Relaxed structures from a DFT study of gaseous LaEtCl2; name: dichloro(ethyl)lanthanum

They can include metastable forms and fragments. An ion may have rearranged or come apart. Learned potentials proposed many of the starting structures.

The neutral form of LaEtCl2 (2 C, 2 Cl, 5 H and 1 La atoms, singlet), relaxed in ωB97X-D3(BJ):
10
pbc="F F F"
La 0.567 0.617 1.446
C -0.925 -0.619 -0.667
C 0.44 0.004 -0.913
H -1.736 -0.146 -1.224
H -0.961 -1.694 -0.852
H -1.297 -0.546 0.407
H 0.391 0.835 -1.618
H 1.169 -0.728 -1.263
Cl 2.19 -0.897 2.838
Cl 0.162 3.174 1.844

The cation of LaEtCl2 (2 C, 2 Cl, 5 H and 1 La atoms, charge +1, doublet), relaxed in ωB97X-D3(BJ):
10
pbc="F F F"
La 1.138 1.125 1.083
C -0.703 -0.57 -0.356
C 0.497 -0.316 -1.204
H -1.288 0.334 -0.137
H -1.397 -1.218 -0.912
H -0.485 -1.131 0.564
H 0.446 0.426 -1.998
H 1.264 -1.082 -1.293
Cl 1.142 -0.497 3.014
Cl -0.616 2.929 1.239

The anion of LaEtCl2 (2 C, 2 Cl, 5 H and 1 La atoms, charge -1, doublet), relaxed in ωB97X-D3(BJ):
10
pbc="F F F"
La 0.321 1.034 1.416
C -0.758 -0.91 -0.544
C 0.049 0.325 -0.961
H -1.456 -1.298 -1.297
H -0.099 -1.733 -0.248
H -1.406 -0.714 0.339
H -0.596 1.048 -1.481
H 0.869 0.06 -1.634
Cl 1.277 -1.075 2.78
Cl 1.8 3.264 1.631

The neutral form of LaEtCl (2 C, 1 Cl, 5 H and 1 La atoms, doublet), relaxed in ωB97X-D3(BJ):
9
pbc="F F F"
La -0.579 -0.431 1.752
C -0.444 0.725 -0.796
C 0.525 -0.397 -0.411
H -1.481 0.356 -0.882
H -0.462 1.54 -0.038
H -0.231 1.242 -1.735
H 1.563 -0.054 -0.434
H 0.424 -1.257 -1.077
Cl 0.684 -1.725 3.619

The cation of LaEtCl (2 C, 1 Cl, 5 H and 1 La atoms, charge +1, singlet), relaxed in ωB97X-D3(BJ):
9
pbc="F F F"
La -0.764 -0.94 1.613
C -0.265 0.705 -0.582
C 0.177 -0.746 -0.54
H -0.895 0.957 -1.434
H -0.92 1.026 0.298
H 0.562 1.412 -0.523
H 1.259 -0.863 -0.584
H -0.298 -1.359 -1.31
Cl 1.144 -0.193 3.062

The anion of LaEtCl (2 C, 1 Cl, 5 H and 1 La atoms, charge -1, singlet), relaxed in ωB97X-D3(BJ):
9
pbc="F F F"
La 0.626 -0.745 1.636
C -0.624 -0.464 -0.875
C 0.089 0.752 -0.286
H -1.432 -0.825 -0.206
H -1.098 -0.341 -1.856
H 0.067 -1.324 -0.994
H 0.903 1.095 -0.932
H -0.604 1.583 -0.121
Cl 2.073 0.268 3.634
